Relaxed surfaces of GaCuLi2Cs2S4 (Ibam)

Miller indices refer to the conventional cell with roughly a = 5.8 Å, b = 11.6 Å, c = 14.4 Å. A slab's termination, or an adsorbate's site, needn't be the most stable one. Unless it was free, the lattice is the bulk crystal's, which may come from another functional.

A (001) slab (8 Cs, 4 Cu, 4 Ga, 8 Li and 16 S atoms), relaxed in r2SCAN:
40
Lattice="5.7679 0 0 0 11.5208 0 0 0 30.3992" pbc="T T F"
Cs 4.452 4.273 8.614
Cs 4.2 10.033 8.614
S 4.413 1.344 10.429
S 1.528 4.417 10.409
S 4.239 7.105 10.429
S 1.356 10.177 10.409
Ga 0.035 0.027 11.692
Cu 2.862 0.006 11.72
Li 2.857 2.754 11.682
Li 0.022 2.971 11.717
Cu 0.022 5.767 11.72
Ga 2.849 5.788 11.692
Li 0.027 8.514 11.682
Li 2.862 8.731 11.717
S 4.223 4.418 12.944
S 4.429 10.179 12.944
S 1.362 1.357 13.013
S 1.522 7.117 13.013
Cs 4.243 1.446 15.192
Cs 1.359 4.315 15.207
Cs 4.409 7.206 15.192
Cs 1.525 10.075 15.207
S 4.246 4.404 17.387
S 4.406 10.164 17.387
S 1.339 1.342 17.455
S 1.545 7.103 17.455
Li 2.906 2.79 18.682
Li 5.741 3.006 18.717
Ga 2.919 5.733 18.707
Cu 5.746 5.754 18.68
Li 5.746 8.55 18.682
Li 2.911 8.767 18.717
Cu 2.906 11.514 18.68
Ga 5.733 11.493 18.707
S 4.411 1.343 19.99
S 1.529 4.416 19.97
S 4.24 7.104 19.99
S 1.355 10.176 19.97
Cs 1.568 1.488 21.785
Cs 1.316 7.248 21.785

A (001) slab (8 Cs, 4 Cu, 4 Ga, 8 Li and 16 S atoms), relaxed in r2SCAN with the first 16 atoms held:
40
Lattice="5.7679 0 0 0 11.5208 0 0 0 28.1751" pbc="T T F"
Ga 0 0 11.695
Cu 2.884 0 11.695
Li 2.884 2.772 11.695
Li 0 2.989 11.695
Cu 0 5.76 11.695
Ga 2.884 5.76 11.695
Li 0 8.532 11.695
Li 2.884 8.749 11.695
S 4.416 1.347 12.975
S 1.532 4.413 12.975
S 4.235 7.108 12.975
S 1.351 10.173 12.975
Cs 1.528 1.448 15.2
Cs 4.411 4.312 15.2
Cs 1.356 7.208 15.2
Cs 4.24 10.073 15.2
Cs 4.252 1.457 8.37
Cs 1.368 4.303 8.37
Cs 4.4 7.217 8.37
Cs 1.516 10.064 8.37
S 1.352 1.353 10.34
S 4.235 4.407 10.34
S 1.532 7.113 10.34
S 4.416 10.168 10.34
S 4.401 1.357 17.16
S 1.517 4.403 17.16
S 4.251 7.117 17.16
S 1.367 10.164 17.16
Ga 0 0 18.505
Ga 2.884 5.76 18.505
Cu 2.884 0 18.603
Li 2.916 2.8 18.562
Li 0.032 2.96 18.562
Cu 0 5.76 18.603
Li 5.736 8.56 18.562
Li 2.852 8.721 18.562
S 1.39 1.326 19.636
S 4.274 4.435 19.636
S 1.494 7.086 19.636
S 4.378 10.195 19.636

A (123) slab (16 Cs, 8 Cu, 8 Ga, 16 Li and 32 S atoms), relaxed in r2SCAN:
80
Lattice="9.5202 0 0 -3.4764 15.9286 0 0 0 27.2466" pbc="T T F"
Li -0.705 10.342 8.246
Li 0.976 2.309 8.385
Cu -0.547 6.092 8.734
Ga -1.634 14.251 8.703
S 0.513 14.74 8.807
Cs 6.448 1.44 8.926
S 1.543 10.626 8.95
S -3.059 15.899 8.9
S -0.602 3.959 8.967
Cs 5.543 5.41 9.029
S 2.385 6.904 8.994
S -2.195 12.151 8.999
Cs 3.834 13.308 8.975
S 3.233 2.776 9.073
S -1.203 8.147 9.06
Cs 4.775 9.387 9.114
Li 1.64 4.674 9.645
Ga 0.993 8.504 9.723
Cu 2.656 0.593 9.819
Li 0.23 12.438 9.817
Ga 3.492 2.879 11.34
Cu 1.801 10.805 11.317
Li 0.848 14.883 11.273
Li 2.718 6.778 11.372
S 5.67 3.345 11.927
Cs -0.398 2.002 12.001
S 4.027 11.451 11.996
S 3.192 15.178 11.972
Cs -1.281 5.906 12.076
S 4.993 7.361 12.142
S 1.184 8.625 12.054
Cs -2.047 10.03 12.119
S 2.967 0.781 12.167
S 2.176 4.531 12.206
S 0.491 12.635 12.228
Cs -2.982 14.024 12.245
Li 3.442 9.188 12.806
Ga 2.656 13.103 12.832
Li 5.333 1.105 12.905
Cu 4.378 5.151 12.886
Li 6.078 3.507 14.342
Ga 5.279 7.437 14.415
Li 4.492 11.352 14.441
Cu 3.557 15.39 14.361
S 9.235 0.08 15.041
Cs 1.397 6.516 15.002
S 7.443 7.906 15.019
S 8.444 3.831 15.08
Cs 0.462 10.51 15.127
S 2.941 13.179 15.105
Cs 2.289 2.61 15.246
S 6.751 11.916 15.193
Cs -0.305 14.634 15.171
S 5.741 1.267 15.319
S 4.742 5.362 15.274
S 3.907 9.089 15.251
Ga 7.919 1.733 15.907
Cu 6.133 9.735 15.929
Li 5.217 13.762 15.874
Li 7.087 5.657 15.973
Cu -0.765 4.019 17.427
Li 7.705 8.103 17.43
Ga -2.579 12.036 17.523
Li -3.226 15.866 17.601
Cs 3.16 11.153 18.133
S 8.177 1.836 18.173
S 0.609 8.39 18.247
S -0.383 12.393 18.187
Cs 2.391 15.13 18.218
S 2.492 0.653 18.279
Cs 4.963 3.172 18.321
S 1.474 4.641 18.347
Cs 4.1 7.232 18.272
S 6.392 9.914 18.297
S 5.55 13.637 18.252
S 7.421 5.8 18.439
Ga 0.048 6.289 18.544
Cu -1.038 14.448 18.513
Li 0.914 2.302 18.861
Li -0.881 10.198 19

A (112) slab (12 Cs, 6 Cu, 6 Ga, 12 Li and 24 S atoms), relaxed in r2SCAN:
60
Lattice="9.5202 0 0 4.2965 11.7776 0 0 0 28.8428" pbc="T T F"
S 5.632 6.188 8.525
Cs 11.803 7.082 8.625
Ga 6.166 8.278 8.695
S 8.353 8.671 8.848
Li 1.012 0.43 9.346
Li 7.874 6.258 9.297
S 4.743 9.851 9.258
Cs 10.797 11.186 9.631
S 3.284 0.678 10.139
S 8.964 1.879 10.35
Cu 6.957 10.168 10.294
Cs 5.637 3.305 10.687
Cu 9.361 3.985 10.739
S 2.222 4.665 11.104
Li 1.686 2.236 11.242
Li 8.692 8.224 11.243
S 8.294 5.784 11.601
Cs 4.803 7.102 12.013
S 11.003 8.303 12.039
Ga 10.47 6.082 12.348
Ga 3.536 0.169 12.352
S 7.294 9.707 12.6
Cs 13.434 10.93 12.765
S 5.702 0.471 13.051
Li 2.715 3.92 13.403
Li 9.65 9.834 13.416
S 2.188 1.532 13.611
Cs 8.213 2.885 13.849
S 4.994 4.278 14.277
Cu 4.391 1.958 14.427
Cu 11.317 7.863 14.415
S 10.713 5.543 14.566
Cs 7.495 6.935 14.993
S 3.999 8.289 15.231
Li 3.472 5.9 15.439
Li 10.354 11.765 15.427
S 10.005 9.35 15.792
Cs 6.57 10.669 16.078
S 8.413 0.114 16.243
Ga 5.237 3.739 16.494
Ga 12.171 9.652 16.491
S 4.704 1.518 16.804
Cs 1.384 2.718 16.829
S 7.413 4.037 17.242
Li 7.015 1.597 17.599
Li 4.501 7.585 17.6
S 3.966 5.156 17.739
Cu 6.346 5.836 18.104
Cs 10.07 6.516 18.156
S 6.743 7.942 18.493
Cu 13.047 11.43 18.549
S 12.423 9.142 18.704
Cs 9.207 10.412 19.212
Li 7.834 3.563 19.546
Li 5.175 9.391 19.497
S 5.741 11.747 19.585
S 7.354 1.15 19.994
Ga 9.542 1.543 20.148
Cs 3.904 2.739 20.218
S 10.075 3.633 20.318

A (103) slab (12 Cs, 6 Cu, 6 Ga, 12 Li and 24 S atoms), relaxed in r2SCAN:
60
Lattice="11.5208 0 0 -5.7604 11.135 0 0 0 25.746" pbc="T T F"
S 4.466 6.344 8.09
Li 2.747 4.51 8.223
S -1.36 6.561 8.213
Cs 4.361 9.904 8.201
Li 9.091 4.399 8.323
Cs -1.461 9.94 8.325
S 10.156 2.311 8.439
S 4.311 2.637 8.554
Ga 5.425 4.481 8.773
Cu 0.037 3.791 9.002
S 1.357 8.641 9.947
Li -2.969 6.793 9.96
Ga -0.016 6.757 9.975
Li 2.998 6.81 10.011
Cs 7.268 1.14 10.113
S 7.203 4.732 10.054
Cu 5.751 6.753 10.1
S -4.44 8.743 10.106
S 1.422 4.933 10.212
Cs 1.467 1.12 10.348
S -1.329 6.951 11.902
Li -2.769 8.927 11.945
Cu 0.008 8.936 11.898
Li 2.762 8.962 11.924
S 4.403 10.792 11.853
S -1.348 10.937 11.928
Cs -1.452 3.24 12.045
S 4.417 7.072 12.049
Ga 5.753 8.955 11.977
Cs 4.259 3.37 12.179
Cs 7.262 5.594 13.567
S 7.104 1.891 13.697
Cs 1.452 5.723 13.701
Cu -0.008 0.027 13.848
Li 2.769 0.037 13.801
Ga 5.768 0.009 13.769
Li 8.759 0.001 13.822
S 1.329 2.012 13.844
S -4.412 9.161 13.818
S 1.357 9.306 13.893
Cs -1.467 7.843 15.398
S -1.422 4.031 15.534
S 4.44 0.22 15.64
Cu 5.77 2.21 15.646
Cs 4.253 7.823 15.633
Li 8.523 2.153 15.735
S 4.318 4.232 15.692
S 10.164 0.322 15.799
Ga 0.016 2.207 15.771
Li 2.969 2.17 15.786
Cu -0.037 5.172 16.744
Ga 6.096 4.482 16.973
S 7.209 6.327 17.192
S 1.365 6.653 17.307
Li 2.429 4.564 17.423
Cs -4.299 10.158 17.421
S 1.36 2.402 17.533
Li 8.774 4.454 17.523
Cs 1.399 10.194 17.545
S 7.054 2.619 17.656
